Relaxed crystal structures

TlCrTe2 (P-3m1), relaxed in r2SCAN:
{"group": "P-3m1", "cell": {"a": 4.113, "c": 7.946}, "sites": [["Tl", "1a", 0, 0, 0], ["Cr", "1b", 0, 0, 0.5], ["Te", "2d", "1/3", "2/3", 0.3169]]}
